Relaxed structures from a DFT study of Mo on an inner site of N in free-standing monolayer MoSi2N4

They can include metastable forms and reference structures, such as a clean host or a free molecule. Learned potentials proposed many of the starting structures, and made any amorphous part.

A slab (Mo37N143Si72, charge +1, net moment 2 μB), relaxed in r2SCAN+rVV10:
252
Lattice="17.3378 0 0 -8.6689 15.015 0 0 0 23" pbc="T T F"
N 1.454 0.832 7.413
N 4.346 0.833 7.442
N 15.89 0.833 7.437
N 0.002 3.346 7.413
N 2.896 3.341 7.435
N -1.443 5.857 7.43
N 1.45 5.85 7.442
N -5.763 13.34 7.43
N 7.235 0.838 7.463
N 10.124 0.84 7.482
N 13.004 0.835 7.47
N 5.785 3.339 7.457
N 8.673 3.339 7.47
N 11.561 3.337 7.475
N 14.447 3.338 7.454
N 4.339 5.844 7.457
N 7.226 5.841 7.466
N 10.115 5.839 7.47
N 13.004 5.839 7.469
N -2.886 8.35 7.456
N 5.783 8.345 7.47
N 8.669 8.343 7.47
N 11.559 8.343 7.468
N 0.008 8.355 7.454
N 2.898 8.35 7.463
N -4.326 10.844 7.456
N 7.226 10.847 7.475
N 10.114 10.845 7.469
N -1.433 10.852 7.459
N 1.458 10.854 7.469
N 4.344 10.851 7.482
N -2.874 13.348 7.454
N 5.78 13.348 7.47
N 8.67 13.346 7.454
N 0.015 13.354 7.469
N 2.902 13.354 7.485
Si 0.006 1.672 7.892
Si 2.897 1.669 7.913
Si 5.787 1.67 7.943
Si 14.451 1.669 7.94
Si -1.44 4.186 7.904
Si 1.448 4.177 7.913
Si 4.339 4.174 7.939
Si -2.887 6.682 7.941
Si 0.004 6.685 7.932
Si 2.894 6.68 7.943
Si -4.331 9.178 7.949
Si -1.438 9.184 7.945
Si -5.771 11.677 7.941
Si -2.88 11.681 7.945
Si -7.209 14.178 7.904
Si -4.323 14.179 7.932
Si 7.226 14.183 7.94
Si 8.676 1.672 7.961
Si 11.566 1.672 7.97
Si 7.227 4.173 7.954
Si 10.116 4.172 7.961
Si 13.005 4.172 7.956
Si 5.782 6.675 7.954
Si 8.669 6.674 7.958
Si 11.559 6.674 7.957
Si 1.453 9.185 7.951
Si 4.341 9.18 7.961
Si 7.226 9.177 7.961
Si 10.114 9.176 7.958
Si 0.011 11.685 7.954
Si 2.9 11.685 7.967
Si 5.786 11.684 7.97
Si 8.67 11.68 7.956
Si -1.433 14.184 7.951
Si 1.455 14.187 7.967
Si 4.344 14.187 7.972
N 0.007 1.673 9.623
N -1.439 4.22 9.64
N -7.179 14.162 9.64
N 2.89 1.672 9.651
N 5.784 1.669 9.681
N 8.678 1.671 9.699
N 11.584 1.678 9.713
N 14.449 1.66 9.682
N 1.448 4.17 9.651
N 4.335 4.171 9.678
N 7.224 4.17 9.692
N 10.117 4.168 9.7
N 13.004 4.16 9.698
N -2.893 6.684 9.679
N 0.002 6.686 9.671
N 2.892 6.677 9.681
N 5.778 6.674 9.692
N 8.666 6.672 9.696
N 11.555 6.67 9.695
N -4.334 9.176 9.687
N -1.441 9.183 9.683
N 1.452 9.184 9.688
N 4.341 9.183 9.699
N 7.223 9.181 9.7
N 10.109 9.175 9.695
N -5.772 11.671 9.679
N -2.882 11.678 9.683
N 0.01 11.685 9.692
N 2.905 11.689 9.705
N 5.8 11.696 9.713
N 8.659 11.685 9.698
N -4.323 14.177 9.671
N -1.434 14.184 9.688
N 1.462 14.189 9.705
N 4.36 14.196 9.718
N 7.217 14.186 9.682
Mo -1.432 2.547 10.838
Mo -8.624 15.004 10.838
Mo 5.783 0 10.923
Mo 8.676 0.003 10.94
Mo 1.436 2.498 10.879
Mo 4.329 2.501 10.915
Mo 7.223 2.502 10.935
Mo 10.122 2.504 10.947
Mo -2.892 5.02 10.921
Mo -0.001 5.015 10.904
Mo 2.886 5.002 10.915
Mo 5.774 5.002 10.932
Mo 8.666 5.003 10.94
Mo 11.56 5.003 10.943
Mo -4.336 7.511 10.931
Mo -1.444 7.515 10.922
Mo 1.447 7.512 10.923
Mo 4.333 7.507 10.935
Mo 7.221 7.507 10.94
Mo 10.11 7.506 10.938
Mo -5.778 10.008 10.931
Mo -2.887 10.012 10.929
Mo 0.004 10.014 10.931
Mo 2.895 10.015 10.94
Mo 5.784 10.017 10.947
Mo 8.667 10.013 10.944
Mo -7.212 12.503 10.921
Mo -4.328 12.51 10.922
Mo -1.439 12.514 10.931
Mo 1.454 12.518 10.942
Mo -5.772 15.01 10.904
Mo 11.577 0.009 10.955
Mo 14.487 0.023 10.96
Mo 13.034 2.508 10.965
Mo 4.351 12.524 10.955
Mo 7.244 12.537 10.965
N 2.855 1.662 12.136
N 1.422 4.144 12.136
N -1.441 4.185 12.142
N -7.21 14.178 12.143
N 5.767 1.665 12.169
N 8.666 1.669 12.183
N 11.574 1.674 12.196
N 4.319 4.162 12.168
N 7.215 4.167 12.18
N 10.112 4.171 12.188
N 13.015 4.176 12.191
N -2.889 6.678 12.171
N -0.001 6.671 12.158
N 2.88 6.665 12.169
N 5.771 6.668 12.18
N 8.664 6.671 12.184
N 11.557 6.674 12.18
N -4.334 9.177 12.176
N -1.443 9.177 12.172
N 1.445 9.175 12.175
N 4.333 9.174 12.183
N 7.223 9.175 12.188
N 10.113 9.175 12.18
N -5.775 11.677 12.171
N -2.888 11.679 12.172
N 0.002 11.68 12.178
N 2.896 11.682 12.187
N 5.792 11.69 12.196
N 8.679 11.687 12.191
N -4.337 14.182 12.159
N -1.446 14.182 12.175
N 1.451 14.185 12.187
N 4.36 14.196 12.2
N 14.639 1.662 12.289
N 7.314 14.35 12.289
Mo -0.466 1.4 12.946
Si 2.829 1.663 13.858
Si 5.746 1.663 13.905
Si 8.646 1.667 13.919
Si 11.533 1.672 13.93
Si -1.47 4.148 13.877
Si 1.409 4.122 13.858
Si 4.31 4.157 13.905
Si 7.204 4.164 13.917
Si 10.096 4.171 13.924
Si 12.983 4.18 13.929
Si 2.868 6.648 13.905
Si -2.897 6.67 13.907
Si -0.011 6.655 13.894
Si 5.763 6.66 13.917
Si 8.657 6.667 13.92
Si 11.548 6.674 13.916
Si -4.338 9.174 13.912
Si -1.45 9.17 13.908
Si 1.435 9.163 13.911
Si 4.321 9.157 13.919
Si 7.215 9.161 13.924
Si 10.109 9.167 13.916
Si -5.786 11.675 13.908
Si -2.897 11.678 13.908
Si -0.008 11.674 13.914
Si 2.88 11.669 13.922
Si 5.77 11.655 13.93
Si 8.666 11.656 13.929
Si -7.257 14.171 13.878
Si -4.356 14.181 13.894
Si -1.461 14.179 13.911
Si 1.431 14.178 13.922
Si 4.321 14.173 13.934
Si 14.421 1.674 14.061
Si 7.215 14.155 14.061
N 1.304 0.862 14.302
N -0.046 3.202 14.301
N 4.279 0.836 14.378
N 7.196 0.833 14.402
N 10.094 0.833 14.413
N 12.972 0.829 14.438
N 2.85 3.314 14.382
N 5.754 3.329 14.401
N 8.651 3.334 14.411
N 11.544 3.339 14.419
N -1.453 5.814 14.384
N 1.419 5.791 14.378
N 4.314 5.821 14.401
N 7.21 5.831 14.409
N 10.105 5.838 14.411
N 12.994 5.845 14.408
N -2.893 8.336 14.401
N -0.009 8.323 14.395
N 2.874 8.318 14.402
N 5.768 8.328 14.411
N 8.663 8.335 14.411
N 11.555 8.34 14.406
N -4.341 10.844 14.401
N -1.453 10.84 14.401
N 1.435 10.833 14.406
N 4.323 10.828 14.413
N 7.218 10.831 14.419
N 10.113 10.834 14.408
N -2.911 13.349 14.395
N -0.014 13.344 14.406
N 2.878 13.34 14.414
N 5.759 13.322 14.438
N -5.806 13.353 14.384
N 14.426 3.355 14.454
N 8.673 13.319 14.454
N 15.822 0.794 14.713
Si 0.056 1.701 15.587

A slab (Mo37N143Si72, charge +1), relaxed in HSE06:
252
Lattice="17.2989 0 0 -8.6494 14.9813 0 0 0 23" pbc="T T F"
N 1.452 0.831 7.449
N 0.004 3.339 7.449
N 4.338 0.833 7.474
N 7.222 0.837 7.495
N 10.105 0.84 7.519
N 12.98 0.835 7.515
N 15.857 0.832 7.48
N 2.89 3.333 7.47
N 5.774 3.332 7.488
N 8.656 3.332 7.503
N 11.537 3.33 7.51
N 14.417 3.331 7.493
N -1.438 5.848 7.456
N 1.449 5.838 7.474
N 4.331 5.831 7.488
N 7.211 5.828 7.499
N 10.093 5.827 7.503
N 12.977 5.827 7.501
N -2.876 8.334 7.485
N 0.012 8.34 7.483
N 2.894 8.334 7.495
N 5.772 8.327 7.503
N 8.651 8.325 7.503
N 11.536 8.325 7.499
N -4.312 10.821 7.485
N -1.424 10.83 7.489
N 1.461 10.834 7.503
N 4.338 10.829 7.519
N 7.211 10.823 7.51
N 10.093 10.822 7.501
N -5.745 13.309 7.456
N -2.862 13.319 7.483
N 0.021 13.326 7.503
N 2.902 13.328 7.527
N 5.771 13.32 7.515
N 8.652 13.318 7.493
Si 0.011 1.671 7.932
Si -1.433 4.182 7.934
Si -7.186 14.146 7.934
Si 2.893 1.666 7.956
Si 5.776 1.667 7.976
Si 8.658 1.67 7.996
Si 11.542 1.671 8.009
Si 14.423 1.667 7.982
Si 1.448 4.169 7.956
Si 4.33 4.164 7.972
Si 7.211 4.164 7.988
Si 10.094 4.164 7.996
Si 12.977 4.164 7.99
Si -2.878 6.67 7.97
Si 0.008 6.674 7.961
Si 2.89 6.665 7.976
Si 5.77 6.66 7.988
Si 8.65 6.659 7.992
Si 11.534 6.66 7.991
Si -4.318 9.159 7.981
Si -1.431 9.166 7.976
Si 1.454 9.167 7.984
Si 4.333 9.16 7.996
Si 7.211 9.156 7.996
Si 10.093 9.155 7.991
Si -5.754 11.651 7.97
Si -2.869 11.656 7.977
Si 0.015 11.661 7.989
Si 2.898 11.661 8.006
Si 5.776 11.657 8.009
Si 8.653 11.653 7.99
Si -4.308 14.148 7.961
Si -1.426 14.154 7.984
Si 1.456 14.157 8.006
Si 4.339 14.157 8.017
Si 7.214 14.154 7.982
N 0.007 1.669 9.666
N 2.884 1.658 9.69
N 5.773 1.665 9.713
N 8.661 1.668 9.734
N 14.418 1.653 9.732
N -1.43 4.228 9.668
N 1.436 4.166 9.69
N 4.325 4.162 9.709
N 7.208 4.161 9.726
N 10.094 4.158 9.735
N 12.973 4.151 9.733
N -2.887 6.676 9.709
N 0.005 6.681 9.7
N 2.887 6.665 9.713
N 5.766 6.659 9.726
N 8.646 6.656 9.73
N 11.529 6.655 9.728
N -4.322 9.157 9.718
N -1.435 9.166 9.714
N 1.452 9.168 9.722
N 4.333 9.164 9.734
N 7.207 9.16 9.735
N 10.087 9.153 9.728
N -5.753 11.64 9.709
N -2.87 11.653 9.714
N 0.015 11.661 9.726
N 2.903 11.666 9.744
N 8.64 11.656 9.733
N -7.145 14.126 9.668
N -4.303 14.142 9.7
N -1.425 14.152 9.722
N 1.463 14.159 9.744
N 7.199 14.157 9.732
N 11.56 1.675 9.753
N 5.789 11.671 9.753
N 4.357 14.168 9.766
Mo 5.775 -0.001 10.942
Mo 1.424 2.487 10.918
Mo 4.32 2.495 10.932
Mo -1.435 2.573 10.862
Mo -2.889 5.02 10.936
Mo 0.006 5.018 10.918
Mo 2.879 4.991 10.932
Mo -4.326 7.497 10.949
Mo -1.44 7.503 10.94
Mo 1.445 7.499 10.942
Mo -5.762 9.983 10.949
Mo -2.878 9.991 10.947
Mo -7.188 12.466 10.936
Mo -4.313 12.48 10.94
Mo -8.581 14.949 10.862
Mo -5.742 14.974 10.918
Mo 8.659 0.004 10.962
Mo 11.552 0.011 10.983
Mo 14.453 0.022 10.997
Mo 7.207 2.496 10.956
Mo 10.099 2.499 10.972
Mo 13.004 2.507 10.99
Mo 5.76 4.99 10.953
Mo 8.646 4.992 10.962
Mo 11.533 4.993 10.964
Mo 4.323 7.49 10.956
Mo 7.204 7.489 10.962
Mo 10.087 7.488 10.958
Mo 0.007 9.995 10.952
Mo 2.891 9.994 10.962
Mo 5.772 9.994 10.972
Mo 8.649 9.988 10.964
Mo -1.432 12.487 10.952
Mo 1.454 12.492 10.966
Mo 4.344 12.496 10.983
Mo 7.231 12.505 10.99
N 2.858 1.653 12.136
N 1.419 4.146 12.136
N -1.442 4.201 12.14
N -7.174 14.129 12.14
N 5.754 1.661 12.175
N 8.647 1.666 12.193
N 11.549 1.673 12.21
N 4.307 4.151 12.173
N 7.198 4.157 12.188
N 10.088 4.162 12.197
N 12.986 4.173 12.197
N 2.873 6.649 12.175
N -2.884 6.669 12.175
N 0.001 6.664 12.164
N 5.757 6.652 12.188
N 8.644 6.655 12.192
N 11.531 6.66 12.186
N -4.322 9.157 12.181
N -1.439 9.159 12.178
N 1.443 9.156 12.183
N 4.324 9.152 12.193
N 7.207 9.153 12.197
N 10.092 9.153 12.186
N -5.757 11.647 12.175
N -2.879 11.653 12.178
N 0.005 11.655 12.187
N 2.891 11.656 12.199
N 5.781 11.663 12.21
N 8.665 11.657 12.197
N -4.319 14.147 12.164
N -1.44 14.15 12.183
N 1.449 14.154 12.199
N 4.349 14.163 12.217
N 14.591 1.653 12.311
N 7.285 14.307 12.311
Mo -0.523 1.363 12.81
Si 2.808 1.652 13.85
Si 5.726 1.658 13.911
Si 8.622 1.663 13.929
Si 11.503 1.669 13.944
Si -1.468 4.14 13.877
Si 1.392 4.103 13.85
Si 4.29 4.141 13.909
Si 7.183 4.153 13.925
Si 10.07 4.162 13.933
Si 12.952 4.171 13.936
Si -0.011 6.639 13.899
Si 2.857 6.627 13.911
Si 5.746 6.641 13.925
Si -2.891 6.656 13.913
Si 8.635 6.65 13.928
Si 11.522 6.659 13.923
Si -1.446 9.149 13.915
Si 1.431 9.141 13.919
Si 4.309 9.132 13.929
Si 7.198 9.137 13.933
Si 10.086 9.145 13.923
Si -4.328 9.153 13.918
Si -5.773 11.647 13.913
Si -0.009 11.647 13.923
Si 2.872 11.639 13.934
Si 5.755 11.625 13.944
Si 8.646 11.628 13.936
Si -2.891 11.651 13.915
Si -7.24 14.137 13.877
Si -4.347 14.149 13.899
Si -1.46 14.148 13.919
Si 1.425 14.146 13.934
Si 4.307 14.139 13.954
Si 14.386 1.663 14.088
Si 7.191 14.124 14.088
N 1.279 0.853 14.264
N -0.063 3.178 14.264
N 4.261 0.833 14.383
N 7.175 0.831 14.411
N 10.067 0.831 14.425
N 2.83 3.299 14.381
N 5.734 3.319 14.408
N 8.629 3.327 14.421
N 11.516 3.333 14.429
N -1.452 5.8 14.389
N 1.41 5.771 14.383
N 4.3 5.803 14.408
N 7.192 5.817 14.418
N 10.081 5.826 14.42
N 12.965 5.832 14.415
N -2.887 8.318 14.408
N -0.01 8.303 14.403
N 2.865 8.295 14.411
N 5.754 8.306 14.421
N 8.644 8.315 14.42
N 11.529 8.321 14.414
N -4.331 10.819 14.408
N -1.45 10.815 14.409
N 1.43 10.807 14.417
N 4.312 10.8 14.425
N 7.203 10.804 14.429
N 10.091 10.809 14.415
N -5.795 13.321 14.389
N -2.906 13.318 14.403
N -0.017 13.314 14.417
N 2.868 13.308 14.428
N 12.936 0.825 14.46
N 14.393 3.344 14.455
N 5.741 13.288 14.46
N 8.651 13.29 14.455
N 15.8 0.799 14.69
Si 0.055 1.696 15.551

A slab (Mo37N143Si72, charge +1, net moment 2 μB), relaxed in HSE06:
252
Lattice="17.2989 0 0 -8.6494 14.9813 0 0 0 23" pbc="T T F"
N 1.452 0.83 7.421
N 4.338 0.832 7.45
N 15.855 0.831 7.447
N 0.003 3.339 7.421
N 2.891 3.334 7.442
N -1.439 5.844 7.438
N 1.447 5.838 7.45
N -5.749 13.31 7.438
N 7.22 0.836 7.472
N 10.103 0.839 7.492
N 12.977 0.833 7.481
N 5.773 3.332 7.465
N 8.655 3.332 7.479
N 11.536 3.33 7.485
N 14.416 3.331 7.463
N 4.33 5.831 7.465
N 7.211 5.828 7.475
N 10.093 5.827 7.48
N 12.976 5.826 7.478
N -2.878 8.331 7.465
N 0.01 8.337 7.462
N 2.893 8.332 7.472
N 5.771 8.327 7.479
N 8.651 8.324 7.48
N 11.535 8.324 7.477
N -4.315 10.82 7.464
N -1.428 10.828 7.467
N 1.457 10.831 7.478
N 4.336 10.827 7.492
N 7.21 10.823 7.485
N 10.092 10.821 7.478
N -2.867 13.318 7.462
N 0.017 13.325 7.478
N 2.897 13.325 7.496
N 5.768 13.318 7.481
N 8.651 13.316 7.463
Si 0.007 1.669 7.902
Si 2.891 1.665 7.921
Si -1.436 4.177 7.914
Si 1.446 4.168 7.921
Si 4.33 4.165 7.948
Si 0.005 6.67 7.941
Si -7.192 14.146 7.913
Si -4.312 14.148 7.94
Si 5.775 1.666 7.952
Si 8.657 1.669 7.971
Si 11.542 1.669 7.981
Si 14.42 1.666 7.951
Si 7.212 4.164 7.964
Si 10.094 4.163 7.972
Si 12.977 4.163 7.966
Si -2.879 6.667 7.95
Si 2.889 6.665 7.952
Si 5.77 6.661 7.964
Si 8.651 6.659 7.968
Si 11.534 6.66 7.968
Si -4.32 9.158 7.959
Si -1.434 9.164 7.955
Si 1.451 9.165 7.961
Si 4.332 9.16 7.971
Si 7.211 9.157 7.972
Si 10.093 9.156 7.968
Si -5.757 11.651 7.95
Si -2.872 11.655 7.955
Si 0.012 11.659 7.964
Si 2.895 11.66 7.978
Si 5.775 11.658 7.981
Si 8.652 11.654 7.966
Si -1.429 14.153 7.96
Si 1.454 14.156 7.978
Si 4.336 14.156 7.985
Si 7.212 14.152 7.95
N 0.01 1.671 9.633
N -1.436 4.21 9.649
N -7.163 14.13 9.649
N 2.884 1.669 9.659
N 5.772 1.665 9.69
N 8.66 1.668 9.709
N 11.561 1.675 9.725
N 14.418 1.658 9.694
N 1.446 4.16 9.659
N 4.326 4.163 9.687
N 7.209 4.161 9.702
N 10.096 4.159 9.711
N 12.975 4.151 9.71
N -2.886 6.67 9.689
N 0.003 6.671 9.68
N 2.886 6.663 9.69
N 5.766 6.659 9.702
N 8.647 6.657 9.706
N 11.53 6.655 9.705
N -4.324 9.156 9.697
N -1.437 9.163 9.692
N 1.45 9.164 9.698
N 4.333 9.163 9.709
N 7.208 9.161 9.711
N 10.087 9.155 9.705
N -5.758 11.644 9.689
N -2.874 11.653 9.692
N 0.012 11.659 9.702
N 2.9 11.664 9.716
N 5.789 11.671 9.725
N 8.64 11.659 9.71
N -4.312 14.145 9.68
N -1.43 14.152 9.698
N 1.46 14.158 9.716
N 4.355 14.166 9.73
N 7.203 14.154 9.693
Mo -1.428 2.543 10.835
Mo -8.603 14.97 10.834
Mo 5.771 0 10.919
Mo 8.657 0.003 10.936
Mo 1.436 2.494 10.872
Mo 4.321 2.496 10.911
Mo 7.207 2.496 10.931
Mo 10.101 2.499 10.945
Mo -2.885 5.01 10.917
Mo 0 5.004 10.899
Mo 2.88 4.991 10.911
Mo 5.762 4.991 10.929
Mo 8.648 4.992 10.937
Mo 11.535 4.992 10.941
Mo -4.325 7.495 10.928
Mo -1.44 7.498 10.918
Mo 1.444 7.495 10.919
Mo 4.324 7.491 10.931
Mo 7.205 7.49 10.937
Mo 10.088 7.489 10.935
Mo -5.763 9.985 10.928
Mo -2.879 9.99 10.925
Mo 0.005 9.992 10.928
Mo 2.89 9.993 10.936
Mo 5.772 9.995 10.945
Mo 8.649 9.991 10.941
Mo -7.195 12.475 10.917
Mo -4.318 12.482 10.918
Mo -1.435 12.487 10.928
Mo 1.452 12.491 10.94
Mo -5.758 14.977 10.899
Mo 11.553 0.01 10.952
Mo 14.46 0.026 10.959
Mo 13.007 2.504 10.964
Mo 4.343 12.497 10.952
Mo 7.23 12.509 10.964
N 2.848 1.659 12.117
N 1.419 4.134 12.118
N -1.436 4.174 12.124
N 0 6.656 12.141
N -7.195 14.147 12.124
N -4.327 14.151 12.141
N 5.754 1.662 12.152
N 8.648 1.666 12.167
N 11.549 1.671 12.18
N 4.309 4.153 12.151
N 7.199 4.158 12.164
N 10.09 4.162 12.172
N 12.988 4.169 12.174
N 2.874 6.65 12.152
N -2.882 6.664 12.154
N 5.759 6.653 12.164
N 8.645 6.656 12.167
N 11.532 6.659 12.164
N -4.323 9.156 12.159
N -1.439 9.156 12.155
N 1.442 9.154 12.158
N 4.324 9.153 12.167
N 7.207 9.155 12.172
N 10.092 9.154 12.164
N -5.761 11.651 12.154
N -2.881 11.654 12.155
N 0.003 11.654 12.162
N 2.891 11.656 12.171
N 5.78 11.664 12.18
N 8.662 11.661 12.174
N -1.442 14.15 12.158
N 1.449 14.154 12.171
N 4.353 14.165 12.184
N 14.614 1.663 12.273
N 7.305 14.321 12.273
Mo -0.465 1.395 12.948
Si 2.82 1.658 13.839
Si 1.404 4.11 13.839
Si 5.732 1.659 13.888
Si 8.626 1.663 13.903
Si 11.507 1.669 13.913
Si -1.468 4.137 13.859
Si 4.299 4.147 13.887
Si 7.188 4.155 13.9
Si 10.074 4.162 13.908
Si 12.954 4.171 13.912
Si -0.011 6.639 13.876
Si 2.862 6.632 13.888
Si 5.75 6.645 13.9
Si -2.889 6.655 13.89
Si 8.638 6.652 13.904
Si 11.523 6.66 13.9
Si -1.446 9.15 13.891
Si 1.432 9.142 13.894
Si 4.312 9.136 13.903
Si 7.2 9.14 13.908
Si 10.087 9.147 13.9
Si -4.328 9.154 13.896
Si -5.773 11.649 13.89
Si -0.008 11.648 13.897
Si 2.874 11.642 13.906
Si 5.757 11.628 13.914
Si 8.648 11.63 13.913
Si -2.89 11.651 13.891
Si -7.242 14.139 13.859
Si -4.347 14.149 13.876
Si -1.457 14.148 13.894
Si 1.428 14.146 13.906
Si 4.311 14.141 13.917
Si 14.388 1.67 14.045
Si 7.199 14.123 14.046
N 1.294 0.862 14.283
N -0.048 3.187 14.283
N 4.267 0.835 14.361
N 7.178 0.831 14.386
N 10.071 0.831 14.398
N 12.942 0.827 14.423
N 2.842 3.305 14.366
N 5.74 3.321 14.385
N 8.632 3.327 14.396
N 11.518 3.332 14.403
N 14.394 3.347 14.438
N -1.449 5.799 14.367
N 1.415 5.775 14.361
N 4.304 5.808 14.385
N 7.194 5.818 14.393
N 10.083 5.826 14.396
N 12.966 5.832 14.393
N -2.886 8.317 14.385
N -0.008 8.303 14.379
N 2.867 8.298 14.386
N 5.755 8.309 14.396
N 8.645 8.316 14.396
N 11.53 8.322 14.391
N -4.331 10.82 14.385
N -1.449 10.815 14.385
N 1.432 10.809 14.39
N 4.314 10.803 14.398
N 7.203 10.806 14.403
N 10.092 10.81 14.393
N -5.794 13.324 14.367
N -2.905 13.32 14.379
N -0.015 13.314 14.39
N 2.872 13.31 14.399
N 5.746 13.292 14.423
N 8.654 13.289 14.439
N 15.786 0.792 14.696
Si 0.057 1.698 15.579
